Relaxed structures from a DFT study of interstitial F at the (110) twin boundary in MnP-type NiSi

They can include metastable forms and reference structures, such as a clean host or a free molecule. Learned potentials proposed many of the starting structures, and made any amorphous part.

A periodic cell (72 Ni and 72 Si atoms), relaxed in r2SCAN with the first 24 atoms held:
144
Lattice="5.5689 6.1081 0 -5.5689 6.1081 0 0 0 25.0817" pbc="T T T"
Ni -0.311 5.533 0.007
Ni -0.311 11.641 0.007
Si -0.963 3.313 0.412
Si -0.963 9.421 0.412
Si -1.763 7.01 0.972
Si 3.806 7.011 0.972
Ni 0.387 1.621 1.335
Ni -2.457 4.832 1.305
Ni 3.112 4.832 1.305
Ni 0.387 7.729 1.335
Si -4.619 5.471 1.932
Si 0.95 5.47 1.932
Si -1.834 2.417 23.15
Si -1.834 8.524 23.15
Ni -2.398 4.675 23.747
Ni 3.171 4.675 23.747
Ni 0.327 1.778 23.777
Ni 0.327 7.886 23.777
Si 1.022 3.957 24.109
Si 1.022 10.065 24.109
Si -3.747 6.367 24.67
Si 1.822 6.367 24.67
Ni -3.096 8.587 25.075
Ni 2.473 8.587 25.075
Si 1.89 3.085 2.226
Si 1.887 9.195 2.233
Ni -0.353 3.772 2.715
Ni -0.349 9.877 2.725
Ni -3.113 6.911 2.861
Ni 2.451 6.912 2.862
Si -0.914 1.55 3.257
Si -0.905 7.656 3.267
Si -1.844 5.185 3.614
Si 3.729 5.188 3.617
Ni -5.222 5.95 4.146
Ni -2.441 2.967 4.187
Ni 0.345 5.948 4.159
Ni -2.432 9.07 4.182
Si 0.968 3.687 4.592
Si 0.942 9.806 4.637
Si -3.719 7.381 5.087
Si 1.843 7.385 5.079
Ni -0.336 2.007 5.492
Ni -3.126 5.133 5.541
Ni 2.453 5.138 5.54
Ni -0.346 8.116 5.526
Si 4.633 5.856 6.044
Si -0.939 5.871 6.055
Si -1.851 3.417 6.431
Si -1.88 9.516 6.441
Ni 0.398 4.167 6.819
Ni 0.306 10.243 6.926
Ni -2.451 7.251 7
Ni 3.139 7.275 6.968
Si 0.901 1.893 7.434
Si 0.945 8.004 7.441
Si -3.784 5.562 7.804
Si 1.875 5.567 7.862
Ni 2.423 3.302 8.349
Ni -0.307 6.322 8.336
Ni 5.201 6.276 8.312
Ni 2.425 9.421 8.332
Si -0.831 4.168 8.662
Si -0.954 10.138 8.881
Si 3.636 7.605 9.246
Si -1.912 7.713 9.284
Ni -2.502 5.547 9.641
Ni 0.322 2.274 9.656
Ni 0.297 8.41 9.681
Ni 3.135 5.418 9.821
Si -4.715 6.135 10.285
Si 0.884 6.059 10.337
Ni -1.732 3.42 10.424
Si 1.745 3.699 10.589
Si 1.714 9.882 10.633
Ni 2.39 7.54 11.223
Ni -0.377 10.44 11.232
Ni -3.155 7.477 11.281
Si -1.048 8.224 11.604
Si -1.624 5.494 11.822
Si -0.911 2.124 11.871
Si 3.739 5.855 12.135
Ni 3.051 3.627 12.504
Ni 0.263 6.637 12.55
Ni 0.354 0.484 12.603
Ni -2.521 3.537 12.687
Si 0.916 8.861 13.004
Si 1.027 2.735 13.12
Si -3.727 5.207 13.502
Si 1.736 5.195 13.507
Ni -0.398 4.45 13.894
Ni 2.466 7.352 13.866
Ni -0.382 10.578 13.893
Ni -3.135 7.388 14.012
Si -0.958 6.729 14.472
Si 4.651 6.716 14.525
Si -1.884 2.99 14.839
Si -1.893 9.148 14.801
Ni 0.33 8.448 15.314
Ni 0.34 2.336 15.382
Ni -2.457 5.307 15.424
Ni 3.098 5.311 15.409
Si 0.901 4.574 15.83
Si 0.9 10.677 15.823
Si 1.844 7.045 16.201
Si -3.725 7.02 16.252
Ni -0.351 6.286 16.719
Ni 5.219 6.277 16.75
Ni 2.431 3.16 16.77
Ni 2.429 9.273 16.764
Si -0.954 8.54 17.221
Si -0.965 2.431 17.256
Si 3.697 4.866 17.645
Si -1.863 4.872 17.65
Ni 0.334 4.134 18.092
Ni 0.331 10.244 18.089
Ni -2.449 7.126 18.163
Ni 3.108 7.12 18.159
Si 0.912 6.406 18.63
Si -4.652 6.405 18.652
Si 1.852 2.738 19.029
Si 1.848 8.849 19.023
Ni -0.343 2.022 19.531
Ni -0.344 8.131 19.517
Ni -3.129 5.008 19.566
Ni 2.437 5.007 19.559
Si -0.932 4.282 20.002
Si -0.932 10.39 20.001
Si -1.844 6.71 20.449
Si 3.719 6.706 20.447
Ni -2.445 2.859 20.925
Ni -5.23 5.988 20.901
Ni 0.341 5.99 20.893
Ni -2.442 8.971 20.929
Si 0.934 2.107 21.464
Si 0.929 8.216 21.455
Si -3.69 4.582 21.817
Si 1.878 4.586 21.815
Ni -0.329 3.843 22.222
Ni -0.33 9.951 22.224
Ni -3.133 6.81 22.361
Ni 2.434 6.814 22.36
Si -0.894 6.135 22.85
Si 4.671 6.136 22.853

A slab (1 F, 72 Ni and 72 Si atoms), relaxed in r2SCAN with the first 24 atoms held:
145
Lattice="5.5689 6.1081 0 -5.5689 6.1081 0 0 0 37.12" pbc="T T F"
Si -1.821 2.359 17.306
Si -1.821 8.467 17.306
Ni 0.339 1.717 17.931
Ni -2.386 4.613 17.909
Ni 3.183 4.613 17.909
Ni 0.339 7.825 17.931
Si 1.032 3.9 18.268
Si 1.032 10.008 18.268
Si -3.737 6.305 18.835
Si 1.832 6.305 18.835
Ni -0.304 5.476 19.248
Ni -3.089 8.527 19.225
Ni 2.48 8.527 19.225
Ni -0.304 11.584 19.248
Si -0.96 3.261 19.644
Si -0.96 9.369 19.644
Si -1.754 6.962 20.218
Si 3.815 6.962 20.218
Ni -2.452 4.786 20.535
Ni 3.117 4.786 20.535
Ni 0.395 1.574 20.56
Ni 0.395 7.682 20.56
Si -4.607 5.432 21.175
Si 0.962 5.431 21.175
Si -1.678 5.712 6.49
Si 3.891 5.713 6.491
Ni 0.268 0.663 6.888
Ni -2.466 3.625 6.942
Ni 3.103 3.625 6.942
Ni 0.268 6.771 6.888
Si 0.972 2.78 7.088
Si 0.973 8.889 7.088
Si -3.854 5.216 7.542
Si 1.715 5.216 7.542
Ni -3.096 7.353 8.02
Ni 2.473 7.353 8.019
Ni -0.346 4.446 8.071
Ni -0.346 10.554 8.07
Si -0.966 6.737 8.691
Si 4.603 6.737 8.691
Si -1.859 2.966 8.977
Si -1.859 9.074 8.977
Ni 0.361 2.298 9.463
Ni -2.452 5.241 9.475
Ni 3.117 5.242 9.475
Ni 0.361 8.406 9.463
Si 0.935 4.533 9.973
Si 0.935 10.641 9.973
Si -3.68 6.991 10.335
Si 1.889 6.991 10.335
Ni 2.45 3.127 10.917
Ni -0.332 6.239 10.872
Ni 5.237 6.239 10.872
Ni 2.45 9.235 10.917
Si -0.926 2.392 11.378
Si -0.925 8.5 11.378
Si -1.857 4.842 11.762
Si 3.712 4.842 11.762
Ni 0.348 4.102 12.25
Ni -2.437 7.093 12.316
Ni 3.131 7.093 12.316
Ni 0.348 10.21 12.25
Si -4.627 6.368 12.77
Si 0.942 6.368 12.77
Si 1.857 2.695 13.176
Si 1.857 8.804 13.176
Ni -0.328 1.972 13.664
Ni -3.115 4.957 13.698
Ni 2.454 4.956 13.697
Ni -0.328 8.081 13.664
Si -0.923 4.231 14.151
Si -0.923 10.339 14.151
Si -1.835 6.656 14.596
Si 3.734 6.656 14.596
Ni -5.215 5.935 15.037
Ni 0.354 5.935 15.036
Ni -2.43 2.81 15.074
Ni -2.43 8.918 15.074
Si 0.942 2.055 15.608
Si 0.942 8.163 15.608
Si -3.677 4.532 15.966
Si 1.892 4.532 15.966
Ni -0.319 3.791 16.379
Ni -0.319 9.898 16.379
Ni -3.121 6.759 16.513
Ni 2.448 6.759 16.514
Si -0.886 6.076 16.999
Si 4.683 6.076 17
Si 1.894 3.036 21.466
Si 1.9 9.141 21.472
Ni -0.346 3.725 21.955
Ni -0.338 9.829 21.957
Ni -3.107 6.862 22.107
Ni 2.464 6.861 22.118
Si -0.893 1.498 22.512
Si -0.892 7.601 22.505
Si -1.842 5.131 22.865
Si 3.734 5.128 22.857
Ni -2.434 2.904 23.441
Ni -5.217 5.885 23.409
Ni 0.354 5.886 23.405
Ni -2.436 9.009 23.424
Si 0.949 3.624 23.858
Si 0.958 9.736 23.865
Si -3.72 7.316 24.336
Si 1.86 7.314 24.356
Ni -0.337 1.935 24.769
Ni -3.113 5.062 24.799
Ni 2.455 5.063 24.776
Ni -0.327 8.043 24.755
Si -0.934 5.795 25.309
Si 4.647 5.803 25.332
Si -1.873 3.334 25.71
Si -1.852 9.452 25.661
Ni 0.336 4.066 26.106
Ni 0.367 10.195 26.113
Ni -2.437 7.199 26.216
Ni 3.136 7.191 26.266
Si 0.921 1.818 26.726
Si 0.905 7.943 26.729
Si 1.796 5.494 27.039
Si -3.698 5.485 27.122
Ni 2.439 3.255 27.569
Ni -0.348 6.204 27.59
Ni 5.28 6.197 27.619
Ni 2.439 9.35 27.636
Si -0.996 10.079 27.947
Si -0.946 3.987 28.021
Si -1.842 7.611 28.512
Si 3.825 7.668 28.548
Ni 3.134 5.516 28.8
Ni 0.359 2.366 28.917
Ni 0.26 8.459 28.941
Ni -2.424 5.4 29.005
Si 1.066 6.293 29.461
Si -4.528 6.295 29.555
Si 1.945 3.904 29.881
Si 1.647 10.021 29.922
Ni -0.17 4.62 30.039
Ni -0.422 10.791 29.954
Ni 2.343 7.923 30.128
Ni -3.164 7.88 30.19
Si -1.615 3.165 30.608
Si -1.284 8.911 30.748
F -0.791 8.471 32.21

A slab (1 F, 72 Ni and 72 Si atoms), relaxed in r2SCAN with the first 24 atoms held:
145
Lattice="5.5689 6.1081 0 -5.5689 6.1081 0 0 0 37.12" pbc="T T F"
Si -1.821 2.359 17.306
Si -1.821 8.467 17.306
Ni 0.339 1.717 17.931
Ni -2.386 4.613 17.909
Ni 3.183 4.613 17.909
Ni 0.339 7.825 17.931
Si 1.032 3.9 18.268
Si 1.032 10.008 18.268
Si -3.737 6.305 18.835
Si 1.832 6.305 18.835
Ni -0.304 5.476 19.248
Ni -3.089 8.527 19.225
Ni 2.48 8.527 19.225
Ni -0.304 11.584 19.248
Si -0.96 3.261 19.644
Si -0.96 9.369 19.644
Si -1.754 6.962 20.218
Si 3.815 6.962 20.218
Ni -2.452 4.786 20.535
Ni 3.117 4.786 20.535
Ni 0.395 1.574 20.56
Ni 0.395 7.682 20.56
Si -4.607 5.432 21.175
Si 0.962 5.431 21.175
Si -1.678 5.712 6.49
Si 3.891 5.712 6.491
Ni 0.268 0.663 6.888
Ni -2.466 3.624 6.942
Ni 3.103 3.624 6.942
Ni 0.267 6.771 6.888
Si 0.972 2.78 7.089
Si 0.973 8.888 7.088
Si -3.854 5.215 7.542
Si 1.714 5.215 7.542
Ni -3.097 7.353 8.02
Ni 2.472 7.352 8.02
Ni -0.347 4.445 8.071
Ni -0.346 10.553 8.071
Si -0.966 6.737 8.691
Si 4.603 6.737 8.691
Si -1.859 2.966 8.978
Si -1.859 9.074 8.978
Ni 0.361 2.297 9.464
Ni -2.452 5.241 9.476
Ni 3.117 5.241 9.475
Ni 0.361 8.405 9.463
Si 0.935 4.533 9.973
Si 0.935 10.64 9.973
Si -3.68 6.99 10.336
Si 1.889 6.99 10.335
Ni 2.451 3.127 10.918
Ni -0.332 6.238 10.872
Ni 5.237 6.238 10.872
Ni 2.45 9.235 10.918
Si -0.926 2.391 11.379
Si -0.925 8.5 11.378
Si -1.857 4.841 11.763
Si 3.712 4.841 11.762
Ni 0.348 4.101 12.25
Ni -2.437 7.092 12.316
Ni 3.131 7.092 12.316
Ni 0.348 10.209 12.251
Si -4.626 6.367 12.77
Si 0.942 6.367 12.77
Si 1.857 2.695 13.176
Si 1.857 8.803 13.176
Ni -0.328 1.972 13.664
Ni -3.115 4.956 13.698
Ni 2.454 4.956 13.697
Ni -0.328 8.08 13.664
Si -0.923 4.23 14.151
Si -0.922 10.339 14.151
Si -1.835 6.656 14.596
Si 3.734 6.655 14.596
Ni -5.215 5.935 15.037
Ni 0.354 5.935 15.037
Ni -2.43 2.809 15.075
Ni -2.43 8.917 15.074
Si 0.942 2.055 15.608
Si 0.942 8.163 15.608
Si -3.677 4.531 15.966
Si 1.893 4.532 15.965
Ni -0.318 3.79 16.38
Ni -0.319 9.899 16.379
Ni -3.121 6.758 16.513
Ni 2.448 6.758 16.514
Si -0.886 6.076 16.999
Si 4.683 6.076 17
Si 1.894 3.037 21.469
Si 1.898 9.143 21.468
Ni -0.345 3.726 21.952
Ni -0.34 9.832 21.956
Ni -3.111 6.867 22.104
Ni 2.464 6.862 22.122
Si -0.891 1.501 22.513
Si -0.898 7.606 22.506
Si -1.842 5.134 22.858
Si 3.733 5.129 22.85
Ni -2.433 2.907 23.436
Ni -5.221 5.882 23.41
Ni 0.355 5.892 23.401
Ni -2.438 9.015 23.436
Si 0.944 3.63 23.862
Si 0.961 9.735 23.857
Si -3.737 7.322 24.319
Si 1.857 7.322 24.358
Ni -0.337 1.938 24.78
Ni -3.112 5.057 24.792
Ni 2.454 5.071 24.769
Ni -0.326 8.055 24.756
Si -0.923 5.788 25.301
Si 4.639 5.808 25.321
Si -1.87 3.336 25.699
Si -1.852 9.472 25.696
Ni 0.344 4.072 26.128
Ni 0.358 10.211 26.111
Ni -2.432 7.201 26.16
Ni 3.142 7.191 26.279
Si 0.905 7.956 26.736
Si 0.931 1.849 26.75
Si 1.831 5.486 27.024
Si -3.712 5.511 27.097
Ni 2.445 3.283 27.64
Ni -0.317 6.176 27.599
Ni 5.282 6.236 27.611
Ni 2.447 9.362 27.624
Si -0.951 3.967 28.03
Si -0.915 10.086 28.032
Si -1.808 7.684 28.292
Si 3.845 7.687 28.537
Ni 3.17 5.514 28.815
Ni -2.46 5.405 28.984
Ni 0.265 8.349 28.973
Ni 0.387 2.419 29.07
Si 1.146 6.254 29.461
Si -4.571 6.298 29.61
Si 1.658 9.96 29.901
Si 1.906 3.964 30.051
Ni -0.282 4.696 30.064
Ni -3.027 7.794 30.052
Ni 2.403 7.91 30.15
Ni -0.372 10.773 30.06
Si -1.083 6.737 30.511
Si -1.443 2.998 30.679
F 2.554 4.045 31.55

A slab (1 F, 72 Ni and 72 Si atoms), relaxed in r2SCAN with the first 24 atoms held:
145
Lattice="5.5689 6.1081 0 -5.5689 6.1081 0 0 0 37.12" pbc="T T F"
Si -1.821 2.359 17.306
Si -1.821 8.467 17.306
Ni 0.339 1.717 17.931
Ni -2.386 4.613 17.909
Ni 3.183 4.613 17.909
Ni 0.339 7.825 17.931
Si 1.032 3.9 18.268
Si 1.032 10.008 18.268
Si -3.737 6.305 18.835
Si 1.832 6.305 18.835
Ni -0.304 5.476 19.248
Ni -3.089 8.527 19.225
Ni 2.48 8.527 19.225
Ni -0.304 11.584 19.248
Si -0.96 3.261 19.644
Si -0.96 9.369 19.644
Si -1.754 6.962 20.218
Si 3.815 6.962 20.218
Ni -2.452 4.786 20.535
Ni 3.117 4.786 20.535
Ni 0.395 1.574 20.56
Ni 0.395 7.682 20.56
Si -4.607 5.432 21.175
Si 0.962 5.431 21.175
F -1.941 6 4.789
Si -1.724 5.742 6.364
Si 3.902 5.725 6.504
Ni 0.293 0.651 6.891
Ni -2.466 3.612 6.933
Ni 3.105 3.632 6.934
Ni 0.242 6.774 6.95
Si 0.973 2.781 7.08
Si 0.966 8.894 7.082
Si 1.72 5.227 7.543
Si -3.81 5.209 7.572
Ni -0.354 4.464 8.017
Ni -3.086 7.359 7.996
Ni 2.481 7.364 8.021
Ni -0.337 10.567 8.078
Si -0.994 6.726 8.708
Si 4.608 6.756 8.687
Si -1.862 2.994 8.974
Si -1.854 9.084 8.97
Ni 0.362 2.318 9.451
Ni -2.454 5.254 9.539
Ni 3.12 5.253 9.474
Ni 0.359 8.403 9.457
Si 0.926 4.548 9.951
Si 0.937 10.637 9.981
Si -3.698 7.004 10.333
Si 1.884 6.994 10.336
Ni 2.446 3.135 10.905
Ni -0.332 6.245 10.893
Ni 5.234 6.237 10.866
Ni 2.451 9.233 10.929
Si -0.925 2.389 11.371
Si -0.93 8.505 11.368
Si -1.85 4.834 11.785
Si 3.71 4.841 11.76
Ni 0.349 4.099 12.242
Ni -2.44 7.091 12.305
Ni 3.133 7.092 12.314
Ni 0.346 10.207 12.255
Si -4.632 6.367 12.768
Si 0.947 6.363 12.779
Si 1.859 2.693 13.169
Si 1.858 8.802 13.178
Ni -0.329 1.975 13.666
Ni -3.117 4.958 13.701
Ni 2.455 4.954 13.697
Ni -0.329 8.076 13.654
Si -0.92 4.232 14.152
Si -0.923 10.336 14.153
Si -1.835 6.657 14.594
Si 3.733 6.657 14.595
Ni -5.217 5.935 15.036
Ni 0.355 5.935 15.043
Ni -2.431 2.81 15.076
Ni -2.43 8.915 15.071
Si 0.943 2.054 15.607
Si 0.939 8.163 15.604
Si -3.679 4.532 15.966
Si 1.895 4.531 15.965
Ni -0.317 3.789 16.38
Ni -0.32 9.899 16.383
Ni -3.121 6.758 16.514
Ni 2.447 6.759 16.515
Si -0.887 6.076 17.002
Si 4.683 6.077 16.998
Si 1.897 3.034 21.467
Si 1.897 9.143 21.467
Ni -0.342 3.724 21.956
Ni -0.342 9.832 21.957
Ni -3.105 6.861 22.112
Ni 2.463 6.86 22.112
Si -0.892 1.495 22.507
Si -0.892 7.604 22.506
Si -1.838 5.13 22.864
Si 3.731 5.13 22.864
Ni -2.436 2.902 23.431
Ni -5.216 5.884 23.408
Ni 0.353 5.883 23.407
Ni -2.436 9.01 23.431
Si 0.953 3.628 23.864
Si 0.954 9.737 23.864
Si -3.718 7.316 24.341
Si 1.85 7.316 24.341
Ni -0.333 1.936 24.758
Ni -3.113 5.063 24.791
Ni 2.456 5.062 24.791
Ni -0.333 8.044 24.758
Si -0.927 5.8 25.323
Si 4.643 5.799 25.323
Si -1.86 3.34 25.685
Si -1.86 9.448 25.685
Ni 0.35 4.077 26.116
Ni 0.35 10.185 26.117
Ni -2.436 7.2 26.231
Ni 3.133 7.2 26.231
Si 0.908 1.817 26.721
Si 0.909 7.926 26.721
Si -3.727 5.487 27.081
Si 1.842 5.488 27.081
Ni 2.439 3.239 27.599
Ni -0.316 6.192 27.611
Ni 5.253 6.192 27.612
Ni 2.44 9.347 27.6
Si -0.97 3.976 27.994
Si -0.971 10.084 27.993
Si -1.795 7.629 28.52
Si 3.774 7.628 28.52
Ni 0.311 2.349 28.911
Ni -2.43 5.446 28.911
Ni 3.139 5.446 28.911
Ni 0.311 8.458 28.91
Si -4.502 6.297 29.512
Si 1.067 6.297 29.512
Si 1.75 3.906 29.875
Si 1.75 10.014 29.875
Ni -0.297 4.686 30.009
Ni -0.297 10.795 30.007
Ni -3.199 7.906 30.16
Ni 2.37 7.906 30.16
Si -1.511 3.046 30.622
Si -1.512 9.156 30.623

A slab (1 F, 72 Ni and 72 Si atoms), relaxed in r2SCAN with the first 24 atoms held:
145
Lattice="5.5689 6.1081 0 -5.5689 6.1081 0 0 0 37.12" pbc="T T F"
Si -1.821 2.359 17.306
Si -1.821 8.467 17.306
Ni 0.339 1.717 17.931
Ni -2.386 4.613 17.909
Ni 3.183 4.613 17.909
Ni 0.339 7.825 17.931
Si 1.032 3.9 18.268
Si 1.032 10.008 18.268
Si -3.737 6.305 18.835
Si 1.832 6.305 18.835
Ni -0.304 5.476 19.248
Ni -3.089 8.527 19.225
Ni 2.48 8.527 19.225
Ni -0.304 11.584 19.248
Si -0.96 3.261 19.644
Si -0.96 9.369 19.644
Si -1.754 6.962 20.218
Si 3.815 6.962 20.218
Ni -2.452 4.786 20.535
Ni 3.117 4.786 20.535
Ni 0.395 1.574 20.56
Ni 0.395 7.682 20.56
Si -4.607 5.432 21.175
Si 0.962 5.431 21.175
Si -1.677 5.708 6.489
Si 3.892 5.708 6.489
Ni 0.269 0.658 6.886
Ni -2.465 3.62 6.94
Ni 3.104 3.62 6.94
Ni 0.269 6.766 6.886
Si 0.973 2.776 7.087
Si 0.973 8.884 7.087
Si -3.853 5.211 7.541
Si 1.716 5.211 7.541
Ni -3.095 7.348 8.018
Ni 2.474 7.348 8.018
Ni -0.345 4.441 8.069
Ni -0.345 10.549 8.069
Si -0.965 6.733 8.69
Si 4.604 6.733 8.69
Si -1.858 2.962 8.976
Si -1.859 9.07 8.976
Ni 0.362 2.294 9.462
Ni -2.45 5.237 9.474
Ni 3.119 5.237 9.474
Ni 0.362 8.402 9.462
Si 0.936 4.529 9.972
Si 0.936 10.637 9.971
Si -3.679 6.987 10.334
Si 1.89 6.987 10.334
Ni 2.451 3.123 10.916
Ni -0.331 6.235 10.871
Ni 5.238 6.235 10.871
Ni 2.451 9.232 10.916
Si -0.925 2.388 11.377
Si -0.925 8.497 11.377
Si -1.856 4.838 11.761
Si 3.713 4.838 11.762
Ni 0.349 4.099 12.249
Ni 0.349 10.207 12.249
Ni -2.437 7.089 12.314
Ni 3.132 7.089 12.314
Si -4.626 6.365 12.769
Si 0.943 6.365 12.769
Si 1.858 2.693 13.175
Si 1.858 8.801 13.175
Ni -0.328 1.97 13.663
Ni -3.114 4.954 13.697
Ni 2.455 4.954 13.697
Ni -0.328 8.078 13.663
Si -0.922 4.229 14.15
Si -0.922 10.337 14.15
Si -1.835 6.654 14.595
Si 3.734 6.654 14.595
Ni -5.215 5.934 15.036
Ni 0.354 5.934 15.036
Ni -2.43 2.808 15.074
Ni -2.429 8.916 15.074
Si 0.942 2.054 15.607
Si 0.942 8.162 15.607
Si -3.676 4.531 15.965
Si 1.893 4.53 15.965
Ni -0.318 3.789 16.379
Ni -0.318 9.897 16.379
Ni -3.12 6.758 16.512
Ni 2.448 6.758 16.513
Si -0.885 6.075 16.999
Si 4.684 6.076 16.999
Si 1.896 3.036 21.468
Si 1.898 9.146 21.475
Ni -0.341 3.724 21.959
Ni -0.34 9.834 21.963
Ni -3.106 6.863 22.109
Ni 2.46 6.867 22.105
Si -0.899 1.497 22.504
Si -0.894 7.61 22.509
Si -1.838 5.13 22.858
Si 3.727 5.134 22.864
Ni -2.435 2.908 23.446
Ni -5.215 5.885 23.403
Ni 0.349 5.889 23.4
Ni -2.435 9.016 23.433
Si 0.959 3.635 23.863
Si 0.949 9.745 23.882
Si -3.71 7.315 24.331
Si 1.825 7.329 24.322
Ni -0.325 1.943 24.746
Ni -3.104 5.065 24.788
Ni 2.453 5.067 24.798
Ni -0.344 8.059 24.769
Si -0.909 5.8 25.322
Si 4.639 5.795 25.307
Si -1.823 3.37 25.71
Si -1.875 9.457 25.701
Ni 0.37 4.086 26.129
Ni -2.419 7.198 26.231
Ni 3.13 7.212 26.171
Ni 0.323 10.195 26.161
Si 0.932 1.795 26.678
Si 0.913 7.948 26.738
Si -3.688 5.468 27.065
Si 1.872 5.498 27.102
Ni 2.417 3.236 27.615
Ni -0.288 6.213 27.643
Ni 5.239 6.163 27.594
Ni 2.447 9.374 27.587
Si -0.852 4.005 28.089
Si -1.013 10.097 28.075
Si 3.684 7.652 28.34
Si -1.774 7.641 28.513
Ni 0.31 2.137 28.86
Ni -2.379 5.437 28.903
Ni 0.335 8.505 28.966
Ni 2.998 5.375 29.103
Si -4.419 6.164 29.462
Si 0.768 6.237 29.706
Si 1.541 3.727 29.811
Si 1.893 9.906 30.026
Ni -1.467 3.2 30.095
Ni 2.387 7.671 30.112
Ni -0.301 10.808 30.142
Ni -3.186 7.828 30.166
Si 4.484 6.849 30.52
Si -1.55 9.141 30.633
F -0.088 5.975 31.066
